Relaxed surfaces of Ru4Si3 (Pnma)

Miller indices refer to the conventional cell with roughly a = 5.2 Å, b = 4.0 Å, c = 17.1 Å. A slab's termination, or an adsorbate's site, needn't be the most stable one. Unless it was free, the lattice is the bulk crystal's, which may come from another functional.

A (103) slab (48 Ru and 36 Si atoms), relaxed in r2SCAN:
84
Lattice="4.0078 0 0 0 23.1226 0 0 0 27.3474" pbc="T T F"
Si 1.002 9.215 7.399
Si 3.006 11.821 7.936
Ru 1.002 7.068 8.236
Ru 3.006 9.469 8.418
Si 1.002 4.163 8.718
Ru 3.006 5.516 8.673
Si 1.002 1.268 8.989
Ru 3.006 2.686 8.996
Ru 1.002 11.367 9.098
Ru 3.006 22.957 9.289
Si 1.002 18.153 9.362
Ru 3.006 20.024 9.37
Si 1.002 21.503 9.587
Ru 3.006 13.424 9.681
Si 3.006 7.496 9.984
Ru 1.002 8.757 10.249
Ru 1.002 15.573 10.216
Si 3.006 10.823 10.495
Ru 3.006 17.625 10.575
Ru 1.002 5.941 10.671
Si 3.006 4.449 10.838
Si 1.002 13.161 10.905
Ru 1.002 3.069 11.008
Si 3.006 1.545 11.119
Ru 1.002 0.219 11.236
Ru 1.002 19.578 11.247
Si 3.006 15.234 11.424
Ru 3.006 21.459 11.57
Ru 1.002 10.908 11.847
Si 1.002 17.197 11.991
Ru 3.006 8.967 12.266
Ru 3.006 12.868 12.337
Si 1.002 7.671 12.443
Si 3.006 19.212 12.507
Ru 3.006 6.093 12.7
Si 1.002 4.699 12.853
Ru 1.002 14.831 12.972
Si 1.002 21.599 13.005
Ru 3.006 3.219 13.076
Ru 3.006 0.395 13.244
Ru 3.006 16.909 13.349
Si 1.002 1.806 13.526
Si 3.006 10.884 13.821
Ru 1.002 18.904 13.999
Ru 1.002 12.295 14.103
Ru 1.002 9.471 14.272
Si 3.006 14.213 14.342
Ru 3.006 20.981 14.375
Si 3.006 7.991 14.494
Ru 1.002 6.597 14.647
Si 1.002 16.601 14.84
Si 3.006 5.019 14.904
Ru 1.002 22.944 15.01
Ru 1.002 3.723 15.081
Si 3.006 18.615 15.357
Ru 3.006 1.781 15.5
Ru 1.002 14.353 15.777
Si 1.002 20.578 15.923
Ru 3.006 12.471 16.112
Ru 3.006 16.234 16.101
Si 1.002 11.145 16.228
Ru 3.006 9.62 16.339
Si 3.006 22.651 16.443
Si 1.002 8.241 16.509
Ru 3.006 6.749 16.677
Ru 1.002 18.187 16.772
Si 1.002 1.867 16.852
Ru 3.006 3.932 17.099
Ru 3.006 20.24 17.131
Si 1.002 5.194 17.364
Ru 1.002 22.388 17.667
Si 3.006 14.309 17.76
Ru 1.002 15.789 17.978
Si 3.006 17.659 17.986
Ru 1.002 12.856 18.058
Ru 3.006 1.322 18.249
Ru 1.002 10.004 18.352
Si 3.006 11.422 18.358
Si 3.006 8.526 18.629
Ru 1.002 7.174 18.675
Ru 1.002 3.221 18.929
Ru 3.006 5.621 19.111
Si 1.002 0.869 19.411
Si 3.006 3.475 19.948

A (203) slab (80 Ru and 60 Si atoms), relaxed in r2SCAN:
140
Lattice="4.0078 0 0 0 37.6154 0 0 0 26.1351" pbc="T T F"
Ru 3.006 2.245 7.384
Ru 3.006 20.643 7.466
Si 3.006 18.311 7.726
Ru 1.002 22.578 7.786
Ru 3.006 37.166 7.813
Si 1.002 3.576 7.874
Si 3.006 23.892 7.925
Ru 3.006 5.139 8.022
Ru 3.006 15.865 7.965
Si 3.006 34.678 7.992
Si 3.006 13.307 8.135
Ru 3.006 32.306 8.128
Si 1.002 6.602 8.192
Ru 1.002 25.391 8.327
Ru 3.006 7.987 8.609
Si 3.006 26.839 8.62
Si 3.006 29.847 8.797
Ru 1.002 1.238 8.871
Si 1.002 9.514 8.87
Ru 1.002 17.708 8.906
Si 1.002 20.388 8.853
Ru 1.002 28.277 8.936
Si 1.002 36.359 8.852
Ru 3.006 10.834 9.118
Si 1.002 15.113 9.051
Ru 1.002 12.652 9.202
Ru 1.002 33.898 9.214
Ru 1.002 31.051 9.375
Ru 3.006 22.146 9.646
Ru 3.006 2.996 9.756
Si 3.006 0.533 10.032
Ru 1.002 4.88 9.972
Ru 3.006 19.388 10.001
Si 1.002 23.441 10.145
Si 3.006 16.856 10.182
Ru 3.006 35.696 10.245
Si 3.006 6.212 10.253
Ru 3.006 14.384 10.323
Ru 3.006 24.892 10.323
Si 3.006 32.885 10.363
Si 1.002 26.389 10.521
Ru 1.002 7.676 10.629
Si 3.006 9.07 10.866
Ru 3.006 27.739 10.94
Si 1.002 2.654 11.106
Ru 1.002 10.519 11.15
Si 1.002 18.624 11.206
Ru 1.002 21.064 11.173
Si 1.002 29.277 11.151
Si 3.006 12.005 11.262
Ru 1.002 16.144 11.399
Ru 3.006 30.551 11.427
Ru 1.002 37.411 11.368
Si 1.002 34.936 11.484
Ru 1.002 32.494 11.608
Ru 1.002 13.266 11.787
Ru 3.006 4.507 11.947
Ru 3.006 22.782 12.205
Ru 3.006 1.692 12.276
Si 3.006 20.392 12.33
Ru 1.002 24.712 12.312
Ru 3.006 17.946 12.474
Si 1.002 5.731 12.605
Si 3.006 15.136 12.642
Si 3.006 26.007 12.622
Si 3.006 36.712 12.586
Ru 3.006 7.243 12.656
Ru 3.006 34.252 12.665
Si 1.002 8.706 12.874
Ru 1.002 27.52 12.974
Ru 3.006 10.096 13.161
Si 3.006 28.909 13.261
Si 1.002 0.903 13.549
Ru 1.002 3.364 13.47
Si 1.002 11.608 13.513
Si 1.002 22.479 13.493
Ru 1.002 30.373 13.479
Si 3.006 31.884 13.53
Ru 1.002 19.669 13.661
Ru 3.006 12.904 13.823
Si 1.002 17.224 13.805
Ru 1.002 14.834 13.931
Ru 1.002 35.924 13.859
Ru 1.002 33.109 14.188
Ru 3.006 24.349 14.348
Ru 3.006 5.122 14.527
Si 3.006 2.679 14.651
Ru 1.002 7.064 14.708
Ru 3.006 21.472 14.736
Ru 3.006 0.204 14.767
Si 3.006 18.991 14.93
Si 1.002 25.61 14.873
Si 3.006 8.339 14.985
Ru 3.006 16.552 14.962
Ru 3.006 27.096 14.985
Si 3.006 34.961 15.029
Ru 1.002 9.877 15.195
Si 1.002 28.545 15.27
Ru 3.006 29.94 15.506
Si 3.006 11.227 15.614
Si 1.002 4.731 15.772
Ru 1.002 12.724 15.812
Ru 1.002 23.232 15.812
Ru 1.002 1.919 15.89
Si 1.002 31.403 15.882
Si 3.006 14.174 15.99
Si 1.002 20.759 15.953
Ru 1.002 18.228 16.134
Si 1.002 37.083 16.104
Ru 3.006 32.735 16.163
Ru 1.002 34.619 16.379
Ru 1.002 15.469 16.489
Ru 3.006 6.564 16.76
Ru 3.006 3.717 16.921
Ru 3.006 24.964 16.933
Ru 1.002 26.781 17.017
Si 3.006 22.503 17.084
Ru 3.006 9.338 17.199
Ru 3.006 19.908 17.229
Si 3.006 1.257 17.283
Si 1.002 7.768 17.338
Si 3.006 17.227 17.282
Si 3.006 28.101 17.266
Ru 3.006 36.378 17.264
Si 1.002 10.776 17.516
Ru 1.002 29.628 17.526
Ru 3.006 12.225 17.808
Si 3.006 31.013 17.943
Ru 1.002 5.31 18.007
Si 1.002 24.308 18
Si 1.002 2.938 18.144
Ru 1.002 32.476 18.114
Si 1.002 13.723 18.21
Ru 1.002 21.75 18.17
Ru 1.002 0.449 18.322
Ru 3.006 15.037 18.35
Si 3.006 34.039 18.261
Si 1.002 19.304 18.409
Ru 1.002 16.973 18.669
Ru 1.002 35.37 18.751

A (015) slab (64 Ru and 48 Si atoms), relaxed in r2SCAN:
112
Lattice="5.1772 0 0 0 26.3626 0 0 0 26.0483" pbc="T T F"
Si 2.693 18.702 7.326
Ru 0.041 18.665 7.386
Si 4.395 16.38 7.603
Ru 1.74 16.394 7.696
Si 0.87 14.072 8.034
Ru 3.46 14.121 8.104
Si 2.52 11.852 8.433
Ru 5.109 11.779 8.502
Si 3.41 22.527 8.765
Ru 0.886 22.68 8.815
Si 4.482 9.354 8.89
Ru 1.819 20.177 8.947
Ru 1.774 9.604 8.993
Ru 4.364 20.393 9.189
Ru 0.784 7.006 9.301
Ru 4.508 4.77 9.41
Ru 3.361 7.281 9.444
Ru 3.509 17.834 9.416
Si 0.84 17.941 9.486
Si 2.086 5.013 9.71
Si 5.098 2.499 9.81
Si 2.615 15.598 9.801
Ru 2.519 2.594 9.935
Ru 0.044 15.613 9.879
Ru 0.843 0.248 10.226
Si 3.419 0.29 10.15
Si 4.362 13.313 10.192
Ru 1.695 13.25 10.262
Si 1.613 24.282 10.416
Ru 4.146 24.296 10.427
Si 0.812 11.021 10.669
Ru 3.51 11.052 10.759
Si 0.005 21.957 10.865
Ru 2.602 21.884 10.963
Si 2.542 8.815 11.104
Ru 5.122 8.689 11.189
Si 3.24 19.474 11.228
Si 4.548 6.24 11.32
Ru 0.757 19.7 11.372
Ru 1.784 17.087 11.529
Ru 0.777 3.954 11.606
Ru 1.784 6.593 11.666
Ru 3.363 4.26 11.949
Ru 3.417 14.768 11.9
Ru 4.378 17.366 11.945
Ru 4.291 1.682 11.961
Si 1.794 1.781 12.093
Si 0.641 15.052 12.228
Si 5.138 25.79 12.279
Ru 2.562 25.756 12.375
Ru 0.005 12.597 12.518
Si 2.626 12.556 12.479
Ru 0.833 23.43 12.588
Si 3.419 23.479 12.597
Ru 1.686 10.266 12.846
Si 4.301 10.319 12.928
Si 1.712 21.141 13.12
Ru 4.275 21.194 13.202
Si 0.83 7.981 13.452
Ru 3.422 8.03 13.46
Ru 2.594 18.863 13.531
Si 0.038 18.904 13.569
Ru 5.151 5.704 13.673
Si 2.549 5.671 13.769
Si 3.229 16.408 13.82
Si 4.382 3.317 13.955
Ru 0.775 0.837 14.1
Ru 1.702 3.416 14.087
Ru 1.789 14.094 14.103
Ru 0.829 16.693 14.149
Ru 3.366 1.144 14.443
Ru 4.373 24.868 14.382
Ru 4.373 14.373 14.519
Ru 3.345 11.76 14.677
Si 1.959 25.22 14.728
Si 0.651 11.986 14.82
Si 5.131 22.645 14.945
Ru 2.533 22.771 14.859
Ru 0.013 9.576 15.085
Si 2.593 9.503 15.183
Ru 0.922 20.408 15.289
Si 3.4 20.439 15.379
Ru 1.557 7.165 15.621
Si 4.202 7.179 15.632
Ru 3.431 4.85 15.823
Ru 4.284 18.211 15.786
Si 0.83 4.807 15.898
Si 1.773 18.147 15.856
Ru 5.108 2.504 16.113
Si 2.509 2.599 16.238
Ru 2.633 15.848 16.169
Si 0.027 15.862 16.247
Si 4.675 0.084 16.338
Ru 1.919 0.328 16.638
Si 3.429 13.519 16.563
Ru 0.92 13.627 16.632
Ru 0.772 24.179 16.605
Ru 3.373 24.454 16.747
Ru 1.776 11.067 16.859
Ru 4.408 11.283 17.101
Ru 4.363 21.856 17.055
Ru 3.474 8.78 17.233
Si 1.893 22.107 17.159
Si 0.821 8.933 17.283
Ru 2.521 19.681 17.546
Si 5.109 19.608 17.616
Ru 0.872 17.339 17.945
Si 3.459 17.388 18.014
Si 1.807 15.08 18.445
Ru 4.328 15.066 18.352
Si 0.104 12.758 18.722
Ru 2.629 12.795 18.663

A (113) slab (64 Ru and 48 Si atoms), relaxed in r2SCAN:
112
Lattice="6.5473 0 0 0.8128 19.5912 0 0 0 25.5119" pbc="T T F"
Si 5.416 12.873 7.457
Si 3.975 15.571 7.549
Si 3.624 0.349 7.618
Ru 6.651 5.915 7.674
Si 5.02 4.158 7.842
Ru 2.393 18.627 7.801
Si 6.818 17.197 8
Ru 3.005 2.761 8.227
Ru 2.018 9.819 8.338
Si 1.023 1.24 8.431
Ru 4.117 6.347 8.438
Ru 5.96 8.35 8.5
Ru 4.8 10.8 8.502
Ru 0.814 12.251 8.672
Ru 3.44 13.487 8.701
Ru 5.974 14.925 8.664
Si 2.143 5.083 8.755
Ru 2.106 15.996 8.823
Ru 4.548 17.45 8.825
Ru 6.436 19.443 8.807
Ru 0.36 3.45 9.16
Si 3.756 8.581 9.334
Ru 1.584 7.342 9.411
Si 4.927 2.038 9.477
Si 6.785 10.208 9.828
Ru 2.984 0.386 9.89
Si 6.04 6.03 9.923
Si 2.919 11.412 9.887
Si 5.379 12.722 9.982
Si 1.414 14.076 10.018
Si 2.223 18.032 10.126
Ru 4.311 4.291 10.287
Si 4.204 15.43 10.309
Ru 6.598 17.03 10.483
Si 2.425 2.712 10.577
Ru 0.463 1.24 10.932
Ru 3.616 6.894 11.103
Si 5.922 19.259 11.141
Ru 1.656 4.976 11.151
Ru 6.216 8.193 11.161
Ru 2.276 9.403 11.166
Ru 4.875 10.74 11.362
Ru 0.949 11.949 11.494
Ru 3.51 13.286 11.532
Ru 6.116 14.459 11.528
Si 6.34 3.48 11.595
Ru 2.12 15.75 11.619
Ru 4.113 17.711 11.563
Ru 4.375 1.904 11.888
Si 2.469 0.403 12.249
Ru 5.685 5.722 12.26
Si 1.565 7.237 12.355
Ru 1.44 18.37 12.512
Si 3.558 4.556 12.635
Si 4.309 8.615 12.622
Si 6.906 9.922 12.74
Si 2.907 11.208 12.772
Si 5.504 12.514 12.89
Si 6.256 16.574 12.877
Ru 1.826 2.759 13
Si 1.701 13.892 13.157
Si 6.532 1.135 13.263
Ru 4.129 15.407 13.252
Ru 5.438 19.226 13.623
Ru 5.7 3.418 13.949
Ru 1.146 5.38 13.893
Si 3.474 17.649 13.917
Ru 3.697 6.67 13.984
Ru 6.304 7.844 13.98
Ru 2.317 9.181 14.018
Ru 4.938 10.389 14.15
Ru 0.99 11.726 14.345
Si 3.892 1.871 14.371
Ru 3.597 12.936 14.351
Ru 6.197 14.235 14.409
Ru 1.61 16.153 14.361
Ru 1.991 0.298 14.58
Si 0.841 18.417 14.935
Ru 3.216 4.099 15.029
Si 5.61 5.7 15.203
Ru 5.502 16.838 15.225
Si 1.043 3.098 15.386
Si 1.852 7.053 15.493
Si 4.434 8.407 15.53
Ru 6.017 1.152 15.622
Si 6.894 9.718 15.625
Si 3.773 15.099 15.589
Si 3.028 10.921 15.684
Si 4.887 19.091 16.035
Ru 1.682 13.787 16.101
Si 6.057 12.548 16.178
Ru 2.906 17.679 16.352
Ru 3.378 1.686 16.705
Ru 5.266 3.68 16.687
Ru 1.161 5.133 16.689
Ru 3.839 6.205 16.848
Ru 6.373 7.643 16.811
Ru 2.452 8.878 16.84
Si 1.123 16.047 16.757
Ru 5.013 10.329 17.01
Ru 3.853 12.779 17.012
Si 1.431 0.298 17.081
Ru 5.696 14.782 17.074
Ru 1.248 11.31 17.174
Ru 6.809 18.368 17.285
Si 2.995 3.932 17.512
Ru 0.873 2.502 17.711
Si 4.793 16.972 17.67
Ru 3.162 15.214 17.838
Si 5.377 1.189 17.894
Si 5.838 5.558 17.963
Si 4.397 8.256 18.055

A (011) slab (48 Ru and 36 Si atoms), relaxed in r2SCAN:
84
Lattice="5.1772 0 0 0 17.5922 0 0 0 25.6591" pbc="T T F"
Si 3.459 6.59 7.423
Ru 0.927 6.721 7.381
Si 4.306 15.386 7.423
Ru 1.661 15.517 7.381
Si 0.88 0.147 7.818
Si 1.708 8.943 7.818
Ru 3.493 0.183 7.885
Ru 4.273 8.979 7.885
Si 2.796 2.563 8.298
Si 4.97 11.359 8.298
Ru 0.127 2.453 8.42
Ru 2.461 11.249 8.42
Ru 1.854 4.711 8.844
Ru 0.735 13.507 8.844
Ru 4.404 5.033 8.979
Ru 3.362 13.829 8.979
Si 0.005 7.346 9.448
Si 2.584 16.142 9.448
Ru 2.606 7.278 9.58
Ru 5.16 16.074 9.58
Si 4.4 0.802 10.002
Si 3.366 9.598 10.002
Ru 1.699 0.763 10.088
Ru 0.89 9.559 10.088
Ru 3.474 2.969 10.564
Si 0.765 3.282 10.577
Ru 4.291 11.765 10.564
Si 1.824 12.078 10.577
Si 3.246 5.402 11.126
Ru 0.79 5.777 11.136
Si 4.52 14.198 11.126
Ru 1.798 14.573 11.136
Ru 4.286 8.062 11.736
Ru 3.48 16.858 11.736
Si 1.751 8.008 11.752
Si 0.838 16.804 11.752
Si 2.635 1.492 12.299
Ru 0.023 1.555 12.305
Si 5.131 10.288 12.299
Ru 2.566 10.351 12.305
Ru 1.793 3.71 12.713
Ru 0.796 12.506 12.713
Ru 4.382 4.173 12.946
Ru 3.384 12.969 12.946
Ru 2.611 6.328 13.354
Si 0.046 6.391 13.36
Ru 5.154 15.124 13.354
Si 2.543 15.187 13.36
Ru 0.891 8.617 13.923
Si 3.427 8.671 13.907
Ru 1.697 17.413 13.923
Si 4.339 17.467 13.907
Ru 3.379 2.106 14.523
Si 0.657 2.481 14.533
Ru 4.387 10.902 14.523
Si 1.931 11.277 14.533
Si 3.354 4.601 15.082
Ru 0.886 4.914 15.095
Si 4.412 13.397 15.082
Ru 1.703 13.71 15.095
Ru 4.288 7.12 15.571
Ru 3.478 15.916 15.571
Si 1.811 7.081 15.657
Si 0.778 15.877 15.657
Ru 0.018 0.606 16.079
Ru 2.571 9.402 16.079
Si 2.594 0.537 16.211
Si 5.172 9.333 16.211
Ru 1.815 2.85 16.68
Ru 0.774 11.646 16.68
Ru 4.442 3.173 16.815
Ru 3.324 11.969 16.815
Ru 2.716 5.43 17.239
Ru 5.05 14.226 17.239
Si 0.208 5.32 17.361
Si 2.381 14.116 17.361
Ru 0.904 7.7 17.774
Si 3.469 7.736 17.841
Ru 1.684 16.496 17.774
Si 4.297 16.532 17.841
Si 0.871 1.293 18.237
Si 1.718 10.089 18.237
Ru 3.516 1.162 18.278
Ru 4.25 9.958 18.278
